Relaxed surfaces of LiMgZr (P4/nmm)

Miller indices refer to the conventional cell with roughly a = 3.1 Å, c = 13.2 Å. A slab's termination, or an adsorbate's site, needn't be the most stable one. Unless it was free, the lattice is the bulk crystal's, which may come from another functional.

A (001) slab (2 Li, 2 Mg and 2 Zr atoms), relaxed in RPBE:
6
Lattice="3.1384 0 0 0 3.1384 0 0 0 26.6123" pbc="T T F"
Li 2.354 2.354 7.542
Mg 0.785 0.785 9.676
Zr 2.354 2.354 12.189
Zr 0.785 0.785 14.423
Mg 2.354 2.354 16.937
Li 0.785 0.785 19.07

A (001) slab with O added as an adsorbate (8 Li, 8 Mg, 1 O and 8 Zr atoms), relaxed in RPBE with the first 12 atoms held:
25
Lattice="6.2768 0 0 0 6.2768 0 0 0 26.6123" pbc="T T F"
Li 2.354 2.354 6.292
Li 5.492 2.354 6.292
Li 2.354 5.492 6.292
Li 5.492 5.492 6.292
Mg 0.785 0.785 8.426
Mg 3.923 0.785 8.426
Mg 0.785 3.923 8.426
Mg 3.923 3.923 8.426
Zr 2.354 2.354 10.939
Zr 5.492 2.354 10.939
Zr 2.354 5.492 10.939
Zr 5.492 5.492 10.939
Zr 0.787 0.787 13.182
Zr 3.921 0.787 13.182
Zr 0.787 3.921 13.182
Zr 3.92 3.92 13.182
Mg 5.492 2.354 15.582
Mg 2.354 5.492 15.582
Mg 2.354 2.354 15.656
Mg 5.493 5.493 15.826
O 2.354 2.354 17.738
Li 1.017 1.017 17.839
Li 3.691 1.017 17.839
Li 1.017 3.691 17.839
Li 3.691 3.691 17.84
